Relaxed point defects in WB3 (R-3m)

Each is one defect in a periodic cell, named by the atoms that it adds and removes. Nearby atoms may have rearranged, and its site needn't be the most stable one. Unless it was free, the lattice is the bulk crystal's, which may come from another functional.

La in place of one B atom (B71LaW24), relaxed in r2SCAN:
96
Lattice="0 0 -9.3782 5.1966 9.0009 0 5.1966 -9.0009 0" pbc="T T T"
B 9.449 -1.488 -9.37
B 6.034 -7.47 -9.288
La 2.498 -1.342 -7.962
W 5.208 -2.99 -7.854
W 5.143 5.994 -7.856
W 7.79 -4.49 -7.82
W 5.23 0.047 -7.819
W 10.308 0.062 -7.799
W 7.789 1.519 -7.839
W 2.626 1.597 -7.808
W 7.78 4.502 -7.834
B 6.031 -7.427 -6.262
B 3.457 -5.97 -6.26
B 4.326 -4.496 -6.27
B 6.062 -4.479 -6.259
B 6.928 -2.984 -6.267
B 8.635 -2.989 -6.258
B 6.083 -1.473 -6.27
B 9.472 -1.481 -6.257
B 6.921 0.019 -6.257
B 6.06 1.527 -6.253
B 4.356 1.557 -6.252
B 6.921 3.03 -6.26
B 4.308 4.515 -6.253
B 6.04 4.497 -6.266
B 4.325 -7.465 -6.249
B 6.917 -5.951 -6.244
B 3.448 -3.009 -6.188
B 4.363 -1.446 -6.174
B 8.65 0.018 -6.25
B 3.461 3.041 -6.244
B 6.896 5.983 -6.169
B 1.655 0.095 -6.109
B 3.501 0.083 -6.134
B 5.97 7.559 -6.122
W 5.192 -5.973 -4.69
W 5.211 -2.99 -4.689
W 2.584 -1.473 -4.654
W 7.79 -1.49 -4.692
W 7.799 1.52 -4.705
W 2.59 1.557 -4.658
W 5.191 3.03 -4.691
W 5.162 6.002 -4.677
B 4.357 -1.48 -3.153
B 6.062 -1.48 -3.151
B 6.938 0.03 -3.161
B 6.075 1.513 -3.163
B 6.942 3.01 -3.159
B 6.918 5.992 -3.159
B 4.334 -7.497 -3.139
B 6.931 -5.979 -3.119
B 4.328 -4.488 -3.136
B 6.063 -4.479 -3.123
B 3.474 -3 -3.148
B 6.92 -2.996 -3.129
B 8.659 -2.994 -3.121
B 9.531 -1.486 -3.141
B 1.729 0.035 -3.086
B 3.475 0.036 -3.138
B 8.673 0.024 -3.141
B 0.871 1.509 -3.114
B 4.335 1.518 -3.146
B 3.455 3.021 -3.119
B 8.658 3.002 -3.149
B 4.321 4.522 -3.12
B 6.066 4.516 -3.146
B 6.042 7.506 -3.124
W 2.625 -1.514 -1.663
W 5.206 -6.015 -1.562
W 7.783 -4.491 -1.566
W 7.787 -1.481 -1.583
W 5.245 0.032 -1.619
W 10.364 -0.011 -1.563
W 5.209 3.01 -1.59
W 7.8 4.465 -1.614
B 5.893 7.325 -0.317
B 3.528 -3.036 -0.163
B 4.415 -1.497 -0.169
B 3.521 0.107 -0.221
B 6.876 5.93 -0.183
B 4.348 -4.522 -0.013
B 6.056 -4.504 -0.008
B 6.915 -2.993 -0.02
B 8.637 -2.993 -0.02
B 6.106 -1.49 -0.022
B 6.938 0.023 -0.022
B 8.641 0.024 -0.02
B 4.348 1.549 -0.029
B 6.082 1.521 -0.025
B 9.505 1.512 -0.018
B 1.735 2.973 -0.02
B 3.474 3.014 -0.02
B 6.929 2.994 -0.025
B 8.656 2.998 -0.016
B 4.323 4.513 -0.031
B 6.033 4.461 -0.021
